Relaxed point defects in Hg2Cd2ZnTe5 (I-4m2)

Each is one defect in a periodic cell, named by the atoms that it adds and removes. Nearby atoms may have rearranged, and its site needn't be the most stable one. Unless it was free, the lattice is the bulk crystal's, which may come from another functional.

One interstitial Mn atom (Cd16Hg16MnTe40Zn8, net moment 4.8 μB), relaxed in r2SCAN+rVV10 with the lattice free:
81
Lattice="-9.1012 0 0 0 -9.0983 0.0124 0 -0.0443 32.364" pbc="T T T"
Te -4.551 -2.228 1.332
Te -4.551 -6.768 1.386
Te 0 -6.759 1.419
Te 0 -2.21 1.392
Cd -6.809 -6.751 3.066
Cd -2.293 -6.751 3.066
Cd -6.725 -2.193 3.078
Cd -2.377 -2.193 3.078
Te -6.794 -8.97 4.796
Te -2.308 -8.97 4.796
Te -6.805 -4.546 4.808
Te -2.297 -4.546 4.808
Hg 0 -2.36 4.835
Mn 0 -0.107 6.313
Hg -4.551 -8.889 6.499
Hg -4.551 -4.473 6.495
Hg 0 -4.746 6.761
Te 0 -7.131 8.13
Te -4.551 -2.159 8.095
Te -4.551 -6.707 8.224
Te 0 -2.239 8.158
Hg -6.786 -2.295 9.795
Hg -2.316 -2.295 9.795
Hg -6.848 -6.884 9.853
Hg -2.254 -6.884 9.853
Te -6.844 -4.567 11.458
Te -2.258 -4.567 11.458
Te -6.822 -0.044 11.507
Te -2.28 -0.044 11.507
Cd -4.551 -4.576 13.1
Cd 0 -4.542 13.143
Cd -4.551 -9.113 13.178
Cd 0 -9.114 13.165
Te -4.551 -6.823 14.805
Te 0 -6.823 14.8
Te -4.551 -2.312 14.791
Te 0 -2.285 14.816
Zn -6.828 -6.829 16.217
Zn -2.274 -6.829 16.217
Zn -6.819 -2.293 16.216
Zn -2.283 -2.293 16.216
Te -6.823 -9.107 17.622
Te -2.279 -9.107 17.622
Te -6.827 -4.561 17.631
Te -2.275 -4.561 17.631
Cd -4.551 -9.099 19.295
Cd 0 -9.106 19.287
Cd -4.551 -4.558 19.296
Cd 0 -4.557 19.299
Te 0 -6.834 20.946
Te -4.551 -2.275 20.936
Te 0 -2.275 20.939
Te -4.551 -6.829 20.951
Hg -6.828 -6.826 22.619
Hg -2.274 -6.826 22.619
Hg -6.825 -2.275 22.607
Hg -2.277 -2.275 22.607
Te -6.823 -9.1 24.282
Te -2.279 -9.1 24.282
Te -6.826 -4.546 24.274
Te -2.275 -4.546 24.274
Hg -4.551 -9.096 25.947
Hg 0 -9.099 25.933
Hg -4.551 -4.541 25.932
Hg 0 -4.541 25.933
Te -4.551 -6.815 27.61
Te 0 -6.82 27.602
Te -4.551 -2.269 27.612
Te 0 -2.267 27.606
Cd -6.831 -6.816 29.253
Cd -2.271 -6.816 29.253
Cd -6.829 -2.265 29.259
Cd -2.273 -2.265 29.259
Te -6.833 -9.083 30.935
Te -2.269 -9.083 30.935
Te -6.835 -4.543 30.926
Te -2.266 -4.543 30.926
Zn -4.551 -9.066 32.318
Zn -4.551 -4.571 32.303
Zn 0 -9.077 32.357
Zn 0 -4.534 32.353
